Relaxed structures from a DFT study of Al(CH3CH(CH2)CH3)Cl adsorbed on Al-terminated γ-TiAl(110)

They can include metastable forms and reference structures, such as a clean host or a free molecule. Learned potentials proposed many of the starting structures, and made any amorphous part.

A slab (Al49C4ClH9Ti36), relaxed in rev-vdW-DF2 with the first 48 atoms held:
99
Lattice="12.1905 0 0 -4.0635 11.2331 0 0 0 27.5" pbc="T T F"
Al 0 1.404 6
Al 4.064 1.404 6
Al 8.127 1.404 6
Al 0 4.212 6
Al 4.064 4.212 6
Al 8.127 4.212 6
Al 0 7.021 6
Al 4.064 7.021 6
Al 8.127 7.021 6
Al 0 9.829 6
Al 4.064 9.829 6
Al 8.127 9.829 6
Ti 2.032 0 7.404
Ti 6.095 0 7.404
Ti 10.159 0 7.404
Ti 2.032 2.808 7.404
Ti 6.095 2.808 7.404
Ti 10.159 2.808 7.404
Ti -2.032 5.617 7.404
Ti 2.032 5.617 7.404
Ti 6.095 5.617 7.404
Ti -2.032 8.425 7.404
Ti 2.032 8.425 7.404
Ti 6.095 8.425 7.404
Al 0 1.404 8.808
Al 4.064 1.404 8.808
Al 8.127 1.404 8.808
Al 0 4.212 8.808
Al 4.064 4.212 8.808
Al 8.127 4.212 8.808
Al 0 7.021 8.808
Al 4.064 7.021 8.808
Al 8.127 7.021 8.808
Al 0 9.829 8.808
Al 4.064 9.829 8.808
Al 8.127 9.829 8.808
Ti 2.032 0 10.212
Ti 6.095 0 10.212
Ti 10.159 0 10.212
Ti 2.032 2.808 10.212
Ti 6.095 2.808 10.212
Ti 10.159 2.808 10.212
Ti -2.032 5.617 10.212
Ti 2.032 5.617 10.212
Ti 6.095 5.617 10.212
Ti -2.032 8.425 10.212
Ti 2.032 8.425 10.212
Ti 6.095 8.425 10.212
Al 0.003 1.411 11.637
Al 4.065 1.41 11.63
Al 8.121 1.385 11.641
Al 0 4.214 11.637
Al 4.068 4.225 11.638
Al 8.125 4.197 11.628
Al -0.001 7.017 11.631
Al 4.067 7.032 11.636
Al 8.132 7.015 11.618
Al -0.004 9.825 11.636
Al 8.135 9.846 11.625
Al 4.053 9.817 11.658
Ti 2.05 0.016 13.045
Ti 2.041 2.838 13.044
Ti 6.096 2.79 13.043
Ti 10.147 2.793 13.047
Ti 6.132 5.619 13.036
Ti 10.127 5.599 13.035
Ti -2.064 8.431 13.015
Ti 6.178 8.434 13.041
Ti 2.042 5.641 13.065
Ti 1.971 8.418 13.099
Ti 1.994 11.205 13.072
Ti 6.111 11.222 13.068
Al -0.097 6.998 14.338
Al 4.153 7.024 14.32
Al 0.017 1.418 14.363
Al 4.049 1.431 14.355
Al 8.12 1.377 14.375
Al -0.021 4.216 14.355
Al 4.09 4.234 14.362
Al 8.124 4.192 14.365
Al 8.146 7.016 14.369
Al 4.11 9.802 14.374
Al 8.169 9.846 14.377
Al -0.129 9.845 14.505
Al 1.972 8.345 15.766
H 2.113 5.451 16.635
Cl 0.333 9.78 16.825
H -0.002 6.636 17.292
H 3.788 7.307 17.256
C 2.69 7.401 17.37
C 2.081 6.004 17.597
C 0.616 6.094 18.029
H 0.174 5.094 18.158
H 3.94 5.082 18.278
H 2.535 8.031 18.267
C 2.896 5.193 18.61
H 2.473 4.185 18.748
H 0.524 6.634 18.986
H 2.907 5.694 19.591

A slab (Al49C4ClH9Ti36), relaxed in rev-vdW-DF2 with the first 48 atoms held:
99
Lattice="12.1905 0 0 -4.0635 11.2331 0 0 0 27.5" pbc="T T F"
Al 0 1.404 6
Al 4.064 1.404 6
Al 8.127 1.404 6
Al 0 4.212 6
Al 4.064 4.212 6
Al 8.127 4.212 6
Al 0 7.021 6
Al 4.064 7.021 6
Al 8.127 7.021 6
Al 0 9.829 6
Al 4.064 9.829 6
Al 8.127 9.829 6
Ti 2.032 0 7.404
Ti 6.095 0 7.404
Ti 10.159 0 7.404
Ti 2.032 2.808 7.404
Ti 6.095 2.808 7.404
Ti 10.159 2.808 7.404
Ti -2.032 5.617 7.404
Ti 2.032 5.617 7.404
Ti 6.095 5.617 7.404
Ti -2.032 8.425 7.404
Ti 2.032 8.425 7.404
Ti 6.095 8.425 7.404
Al 0 1.404 8.808
Al 4.064 1.404 8.808
Al 8.127 1.404 8.808
Al 0 4.212 8.808
Al 4.064 4.212 8.808
Al 8.127 4.212 8.808
Al 0 7.021 8.808
Al 4.064 7.021 8.808
Al 8.127 7.021 8.808
Al 0 9.829 8.808
Al 4.064 9.829 8.808
Al 8.127 9.829 8.808
Ti 2.032 0 10.212
Ti 6.095 0 10.212
Ti 10.159 0 10.212
Ti 2.032 2.808 10.212
Ti 6.095 2.808 10.212
Ti 10.159 2.808 10.212
Ti -2.032 5.617 10.212
Ti 2.032 5.617 10.212
Ti 6.095 5.617 10.212
Ti -2.032 8.425 10.212
Ti 2.032 8.425 10.212
Ti 6.095 8.425 10.212
Al 0.001 1.41 11.63
Al 4.058 1.385 11.641
Al 8.13 1.412 11.637
Al 0.005 4.225 11.638
Al 4.061 4.197 11.628
Al 8.127 4.214 11.637
Al 0.004 7.032 11.636
Al 4.068 7.015 11.617
Al 8.126 7.017 11.631
Al 4.072 9.846 11.625
Al 8.123 9.825 11.636
Al -0.011 9.818 11.658
Ti 10.176 0.016 13.045
Ti 2.033 2.789 13.043
Ti 6.084 2.794 13.047
Ti 10.168 2.839 13.044
Ti 2.068 5.619 13.036
Ti 6.064 5.599 13.035
Ti 2.116 8.434 13.04
Ti 6.063 8.43 13.014
Ti -2.021 5.641 13.065
Ti -2.093 8.419 13.099
Ti -2.07 11.205 13.073
Ti 2.049 11.223 13.067
Al 0.09 7.025 14.319
Al 8.031 6.998 14.339
Al -0.015 1.431 14.356
Al 4.057 1.377 14.375
Al 8.144 1.418 14.363
Al 0.027 4.234 14.362
Al 4.06 4.192 14.365
Al 8.107 4.216 14.356
Al 4.083 7.016 14.369
Al 0.047 9.802 14.373
Al 4.106 9.846 14.377
Al 7.996 9.845 14.506
Al -2.09 8.349 15.765
H -1.892 5.461 16.637
Cl 8.45 9.772 16.827
H 8.166 6.603 17.312
H -0.25 7.354 17.253
C -1.35 7.423 17.37
C -1.927 6.013 17.6
C 8.801 6.072 18.044
H 8.38 5.063 18.175
H -0.043 5.131 18.264
H -1.517 8.05 18.266
C -1.086 5.219 18.605
H -1.486 4.202 18.746
H 8.705 6.609 19.002
H -1.077 5.721 19.587

A slab (Al49C4ClH9Ti36), relaxed in rev-vdW-DF2 with the first 48 atoms held:
99
Lattice="12.1905 0 0 -4.0635 11.2331 0 0 0 27.5" pbc="T T F"
Al 0 1.404 6
Al 4.064 1.404 6
Al 8.127 1.404 6
Al 0 4.212 6
Al 4.064 4.212 6
Al 8.127 4.212 6
Al 0 7.021 6
Al 4.064 7.021 6
Al 8.127 7.021 6
Al 0 9.829 6
Al 4.064 9.829 6
Al 8.127 9.829 6
Ti 2.032 0 7.404
Ti 6.095 0 7.404
Ti 10.159 0 7.404
Ti 2.032 2.808 7.404
Ti 6.095 2.808 7.404
Ti 10.159 2.808 7.404
Ti -2.032 5.617 7.404
Ti 2.032 5.617 7.404
Ti 6.095 5.617 7.404
Ti -2.032 8.425 7.404
Ti 2.032 8.425 7.404
Ti 6.095 8.425 7.404
Al 0 1.404 8.808
Al 4.064 1.404 8.808
Al 8.127 1.404 8.808
Al 0 4.212 8.808
Al 4.064 4.212 8.808
Al 8.127 4.212 8.808
Al 0 7.021 8.808
Al 4.064 7.021 8.808
Al 8.127 7.021 8.808
Al 0 9.829 8.808
Al 4.064 9.829 8.808
Al 8.127 9.829 8.808
Ti 2.032 0 10.212
Ti 6.095 0 10.212
Ti 10.159 0 10.212
Ti 2.032 2.808 10.212
Ti 6.095 2.808 10.212
Ti 10.159 2.808 10.212
Ti -2.032 5.617 10.212
Ti 2.032 5.617 10.212
Ti 6.095 5.617 10.212
Ti -2.032 8.425 10.212
Ti 2.032 8.425 10.212
Ti 6.095 8.425 10.212
Al -0.003 1.397 11.638
Al 8.135 1.421 11.622
Al 0 4.216 11.629
Al 4.058 4.194 11.643
Al 8.13 4.222 11.635
Al 0.004 7.031 11.636
Al 4.062 7.004 11.628
Al 8.128 7.026 11.64
Al 0.002 9.841 11.632
Al 4.067 9.822 11.616
Al 8.129 9.826 11.637
Al 4.052 1.395 11.655
Ti 6.175 0.011 13.03
Ti 10.12 0.002 13.015
Ti 10.171 2.823 13.041
Ti -2.023 5.646 13.043
Ti 2.031 5.594 13.042
Ti 6.087 5.607 13.049
Ti 2.065 8.423 13.026
Ti 6.06 8.41 13.04
Ti 1.993 2.78 13.075
Ti 6.117 2.803 13.064
Ti -2.011 8.449 13.068
Ti -2.08 11.229 13.114
Al 0.094 9.831 14.322
Al 8.037 9.808 14.344
Al 4.117 1.386 14.367
Al 8.163 1.419 14.377
Al -0.017 4.236 14.352
Al 4.059 4.187 14.373
Al 8.144 4.228 14.363
Al 0.028 7.038 14.36
Al 4.054 7 14.364
Al 8.112 7.03 14.36
Al 4.069 9.824 14.369
Al -0.139 1.42 14.499
Al -2.099 11.2 15.78
H 0.505 9.789 16.592
Cl 0.261 1.349 16.825
H 4.617 0.99 17.209
H -1.935 9.319 17.424
C -1.433 10.307 17.436
C 0.082 10.117 17.578
C 4.842 0.193 17.94
H 5.936 0.076 17.974
H -0.01 8.045 18.258
H -1.825 10.839 18.32
H 1.528 8.862 18.639
C 0.438 9.002 18.565
H 4.5 0.547 18.926
H 0.056 9.245 19.57

A slab (Al49C4ClH9Ti36), relaxed in rev-vdW-DF2 with the first 48 atoms held:
99
Lattice="12.1905 0 0 -4.0635 11.2331 0 0 0 27.5" pbc="T T F"
Al 0 1.404 6
Al 4.064 1.404 6
Al 8.127 1.404 6
Al 0 4.212 6
Al 4.064 4.212 6
Al 8.127 4.212 6
Al 0 7.021 6
Al 4.064 7.021 6
Al 8.127 7.021 6
Al 0 9.829 6
Al 4.064 9.829 6
Al 8.127 9.829 6
Ti 2.032 0 7.404
Ti 6.095 0 7.404
Ti 10.159 0 7.404
Ti 2.032 2.808 7.404
Ti 6.095 2.808 7.404
Ti 10.159 2.808 7.404
Ti -2.032 5.617 7.404
Ti 2.032 5.617 7.404
Ti 6.095 5.617 7.404
Ti -2.032 8.425 7.404
Ti 2.032 8.425 7.404
Ti 6.095 8.425 7.404
Al 0 1.404 8.808
Al 4.064 1.404 8.808
Al 8.127 1.404 8.808
Al 0 4.212 8.808
Al 4.064 4.212 8.808
Al 8.127 4.212 8.808
Al 0 7.021 8.808
Al 4.064 7.021 8.808
Al 8.127 7.021 8.808
Al 0 9.829 8.808
Al 4.064 9.829 8.808
Al 8.127 9.829 8.808
Ti 2.032 0 10.212
Ti 6.095 0 10.212
Ti 10.159 0 10.212
Ti 2.032 2.808 10.212
Ti 6.095 2.808 10.212
Ti 10.159 2.808 10.212
Ti -2.032 5.617 10.212
Ti 2.032 5.617 10.212
Ti 6.095 5.617 10.212
Ti -2.032 8.425 10.212
Ti 2.032 8.425 10.212
Ti 6.095 8.425 10.212
Al -0.004 1.393 11.637
Al 4.063 1.399 11.64
Al 8.129 1.42 11.627
Al 0 4.207 11.629
Al 4.06 4.203 11.636
Al 8.133 4.23 11.642
Al 0.003 7.027 11.638
Al 4.056 7.003 11.623
Al -0.001 9.832 11.637
Al 4.059 9.835 11.616
Al 8.125 9.817 11.633
Al 8.138 7.03 11.653
Ti 6.131 0.014 13.039
Ti 10.123 -0.001 13.027
Ti 2.022 2.778 13.046
Ti 6.105 2.819 13.049
Ti 10.159 2.828 13.041
Ti 2.016 5.602 13.045
Ti 2.069 8.42 13.016
Ti 6.015 8.412 13.03
Ti -1.994 5.643 13.07
Ti 6.078 5.622 13.065
Ti -1.983 8.43 13.109
Ti -2.05 11.209 13.067
Al 8.031 9.826 14.321
Al 0.094 9.852 14.344
Al -0.029 1.383 14.363
Al 4.081 1.396 14.36
Al 8.135 1.424 14.364
Al 0.014 4.188 14.354
Al 4.048 4.197 14.363
Al 8.134 4.238 14.373
Al 4.028 7.004 14.377
Al 8.081 7.04 14.364
Al 4.055 9.832 14.369
Al 0.129 7.005 14.502
Al -1.962 8.502 15.776
H 7.482 9.619 16.677
Cl -0.295 7.084 16.826
H 7.839 7.195 17.212
H -2.351 10.456 17.317
C -2.674 9.4 17.411
C 7.998 9.341 17.63
C 7.541 7.927 17.984
H 6.447 7.867 18.092
H -2.158 8.995 18.3
H 11.867 0.146 18.386
C 7.527 10.354 18.677
H 6.434 10.318 18.809
H 8.001 7.602 18.932
H 7.995 10.143 19.652

A slab (Al49C4ClH9Ti36), relaxed in rev-vdW-DF2 with the first 48 atoms held:
99
Lattice="12.1905 0 0 -4.0635 11.2331 0 0 0 27.5" pbc="T T F"
Al 0 1.404 6
Al 4.064 1.404 6
Al 8.127 1.404 6
Al 0 4.212 6
Al 4.064 4.212 6
Al 8.127 4.212 6
Al 0 7.021 6
Al 4.064 7.021 6
Al 8.127 7.021 6
Al 0 9.829 6
Al 4.064 9.829 6
Al 8.127 9.829 6
Ti 2.032 0 7.404
Ti 6.095 0 7.404
Ti 10.159 0 7.404
Ti 2.032 2.808 7.404
Ti 6.095 2.808 7.404
Ti 10.159 2.808 7.404
Ti -2.032 5.617 7.404
Ti 2.032 5.617 7.404
Ti 6.095 5.617 7.404
Ti -2.032 8.425 7.404
Ti 2.032 8.425 7.404
Ti 6.095 8.425 7.404
Al 0 1.404 8.808
Al 4.064 1.404 8.808
Al 8.127 1.404 8.808
Al 0 4.212 8.808
Al 4.064 4.212 8.808
Al 8.127 4.212 8.808
Al 0 7.021 8.808
Al 4.064 7.021 8.808
Al 8.127 7.021 8.808
Al 0 9.829 8.808
Al 4.064 9.829 8.808
Al 8.127 9.829 8.808
Ti 2.032 0 10.212
Ti 6.095 0 10.212
Ti 10.159 0 10.212
Ti 2.032 2.808 10.212
Ti 6.095 2.808 10.212
Ti 10.159 2.808 10.212
Ti -2.032 5.617 10.212
Ti 2.032 5.617 10.212
Ti 6.095 5.617 10.212
Ti -2.032 8.425 10.212
Ti 2.032 8.425 10.212
Ti 6.095 8.425 10.212
Al 0.004 1.388 11.623
Al 4.064 1.411 11.64
Al 0.006 4.218 11.615
Al 4.066 4.215 11.637
Al 8.126 4.201 11.633
Al 0.004 7.031 11.626
Al 4.066 7.021 11.641
Al 8.123 7.011 11.638
Al 0.003 9.831 11.629
Al 4.062 9.838 11.644
Al 8.123 9.822 11.635
Al 8.118 1.413 11.652
Ti 1.993 2.803 13.016
Ti 10.236 2.798 13.029
Ti -1.998 5.614 13.026
Ti 2.005 5.63 13.037
Ti -2.037 8.42 13.033
Ti 2.035 8.442 13.046
Ti -2.024 11.225 13.044
Ti 6.075 0.024 13.073
Ti 10.168 0.001 13.062
Ti 6.051 2.813 13.111
Ti 6.105 5.597 13.07
Ti 6.096 8.412 13.057
Al 3.973 4.233 14.345
Al 8.218 4.211 14.319
Al -0.015 9.812 14.347
Al 0.028 1.39 14.376
Al 8.179 1.421 14.367
Al 0.009 4.217 14.368
Al -0.001 7.031 14.358
Al 4.047 7.017 14.366
Al 8.147 7.005 14.362
Al 4.065 9.841 14.379
Al 8.136 9.819 14.365
Al 3.935 1.388 14.498
Al 6.029 2.867 15.778
H 8.733 4.089 16.633
Cl 4.355 1.459 16.824
H 8.514 1.655 17.202
H 6.345 4.806 17.346
C 6.729 3.769 17.415
C 8.252 3.795 17.6
C 8.794 2.412 17.958
H 9.892 2.411 18.033
H 6.256 3.322 18.307
H 8.359 5.851 18.324
C 8.695 4.846 18.622
H 9.791 4.867 18.729
H 8.38 2.076 18.922
H 8.26 4.625 19.61
